Relaxed surfaces of Ti2P (Pnma)

Miller indices refer to the conventional cell with roughly a = 6.5 Å, b = 3.4 Å, c = 8.0 Å. A slab's termination, or an adsorbate's site, needn't be the most stable one. Unless it was free, the lattice is the bulk crystal's, which may come from another functional.

A (210) slab (20 P and 40 Ti atoms), relaxed in r2SCAN:
60
Lattice="7.9513 0 0 0 9.4293 0 0 0 25.308" pbc="T T F"
P 0.955 0.391 7.353
P 3.021 5.106 7.353
Ti 3.416 0.032 7.848
Ti 2.431 2.682 7.757
Ti 0.56 4.746 7.848
Ti 1.545 7.397 7.757
Ti 7.509 2.322 7.953
Ti 4.418 7.037 7.953
P 5.149 1.725 8.451
Ti 5.231 4.304 8.466
P 6.778 6.44 8.451
Ti 6.696 9.019 8.466
P 1.055 3.022 9.748
P 2.921 7.737 9.748
Ti 1.363 0.442 9.905
Ti 2.612 5.157 9.905
Ti 3.476 2.485 10.209
Ti 0.5 7.2 10.209
Ti 4.506 0.034 10.328
Ti 7.421 4.749 10.328
Ti 6.613 2.056 10.708
Ti 5.314 6.771 10.708
P 5.069 4.22 10.93
P 6.858 8.935 10.93
P 2.899 0.779 12.049
P 1.077 5.494 12.049
Ti 1.354 2.94 12.263
Ti 2.622 7.654 12.263
Ti 0.513 0.281 12.603
Ti 3.463 4.995 12.603
Ti 4.488 2.511 12.705
Ti 7.439 7.226 12.705
Ti 6.598 4.567 13.045
Ti 5.329 9.281 13.045
P 6.875 2.013 13.259
P 5.052 6.727 13.259
P 2.883 3.286 14.378
P 1.093 8.001 14.378
Ti 2.637 0.735 14.6
Ti 1.338 5.45 14.6
Ti 0.531 2.757 14.98
Ti 3.445 7.472 14.98
Ti 7.451 0.307 15.099
Ti 4.476 5.021 15.099
Ti 5.339 2.35 15.403
Ti 6.588 7.064 15.403
P 6.896 4.484 15.56
P 5.03 9.199 15.56
Ti 2.721 3.202 16.842
Ti 1.255 7.917 16.842
P 1.174 1.067 16.857
P 2.802 5.782 16.857
Ti 3.533 0.469 17.355
Ti 0.443 5.184 17.355
Ti 7.391 2.76 17.461
Ti 4.536 7.475 17.461
Ti 6.407 0.11 17.551
Ti 5.52 4.824 17.551
P 4.931 2.401 17.955
P 6.996 7.115 17.955

A (101) slab (12 P and 24 Ti atoms), relaxed in r2SCAN:
36
Lattice="3.4346 0 0 0 10.2444 0 0 0 28.5873" pbc="T T F"
P 0.859 8.111 7.354
Ti 2.576 9.93 7.643
Ti 0.859 5.309 8.031
Ti 2.576 2.981 8.088
P 0.859 1.231 8.708
Ti 2.576 7.228 8.892
Ti 0.859 9.168 9.702
P 2.576 4.915 9.857
Ti 0.859 3.229 10.215
Ti 2.576 0.915 10.754
Ti 0.859 6.323 11.152
P 2.576 8.35 11.229
P 0.859 1.914 12.354
Ti 2.576 3.919 12.427
Ti 0.859 9.359 12.849
Ti 2.576 6.985 13.29
P 0.859 5.295 13.738
Ti 2.576 1.088 13.906
Ti 0.859 2.985 14.681
P 2.576 9.023 14.849
Ti 0.859 7.333 15.297
Ti 2.576 4.958 15.738
Ti 0.859 0.154 16.161
P 2.576 2.159 16.233
P 0.859 5.968 17.358
Ti 2.576 7.995 17.436
Ti 0.859 3.158 17.833
Ti 2.576 0.844 18.372
P 0.859 9.403 18.73
Ti 2.576 5.149 18.885
Ti 0.859 7.09 19.696
P 2.576 2.842 19.879
Ti 0.859 1.092 20.499
Ti 2.576 9.008 20.557
Ti 0.859 4.388 20.944
P 2.576 6.207 21.233

A (112) slab (20 P and 40 Ti atoms), relaxed in r2SCAN:
60
Lattice="7.3159 0 0 3.2249 10.0005 0 0 0 25.6567" pbc="T T F"
P 4.12 1.993 7.326
Ti 5.676 3.868 7.318
P 3.154 9.608 7.517
Ti 1.785 1.327 7.934
Ti 2.725 7.168 7.863
Ti 5.22 8.327 7.978
Ti 7.449 6.211 8.237
Ti 7.876 9.385 8.242
P 4.922 5.913 8.38
P 7.875 3.603 8.473
Ti 3.03 4.176 8.489
Ti 6.361 1.623 8.624
Ti 4.024 2.026 9.82
P 5.881 9.96 9.774
P 8.763 7.714 9.904
Ti 3.416 9.431 10.119
Ti 5.903 4.295 10.243
Ti 8.517 5.279 10.377
Ti 3.618 6.518 10.399
Ti 6.274 7.509 10.553
Ti 1.389 2.375 10.713
P 3.434 4.139 10.985
P 6.242 1.802 11.071
Ti 8.066 9.803 11.059
Ti 2.446 0.188 12.208
P 4.274 8.179 12.161
P 7.139 5.86 12.323
Ti 9.131 7.602 12.527
Ti 4.27 2.472 12.72
Ti 6.92 3.477 12.781
Ti 2.009 4.685 12.876
Ti 4.658 5.689 12.937
Ti 7.113 0.559 13.13
P 1.789 2.301 13.334
Ti 6.482 7.973 13.448
P 7.879 9.982 13.495
P 2.687 6.359 14.585
Ti 4.087 8.359 14.597
P 5.495 4.022 14.672
Ti 7.54 5.786 14.944
Ti 2.655 0.653 15.104
Ti 5.311 1.643 15.257
Ti 7.727 2.882 15.279
Ti 3.025 3.866 15.414
Ti 8.737 8.73 15.538
P 0.165 0.447 15.752
Ti 4.904 6.135 15.837
P 6.273 8.201 15.883
Ti 2.568 6.538 17.033
Ti 5.899 3.985 17.168
P 8.369 4.558 17.183
P 4.006 2.248 17.277
Ti 1.479 1.95 17.419
Ti 4.277 8.777 17.415
Ti 7.143 6.834 17.722
Ti 6.933 9.834 17.678
Ti 6.203 0.993 17.794
P 8.999 8.554 18.14
Ti 3.252 4.293 18.339
P 4.808 6.169 18.33

A (001) slab (8 P and 16 Ti atoms), relaxed in r2SCAN:
24
Lattice="3.4346 0 0 0 6.4595 0 0 0 29.3362" pbc="T T F"
Ti 2.576 6.27 7.675
P 0.859 1.507 7.75
Ti 0.859 4.137 8.091
Ti 2.576 2.378 9.199
P 2.576 4.823 9.776
Ti 0.859 0.235 10.094
Ti 0.859 3.49 11.295
P 2.576 1.609 11.587
Ti 2.576 5.558 12.179
Ti 0.859 0.899 13.186
P 0.859 4.865 13.775
Ti 2.576 2.984 14.035
Ti 2.576 6.214 15.301
P 0.859 1.636 15.562
Ti 0.859 4.128 16.151
Ti 2.576 2.328 17.158
P 2.576 4.839 17.749
Ti 0.859 0.26 18.042
Ti 0.859 3.465 19.242
P 2.576 1.594 19.56
Ti 2.576 5.608 20.137
Ti 0.859 0.907 21.245
P 0.859 4.737 21.586
Ti 2.576 3.04 21.661
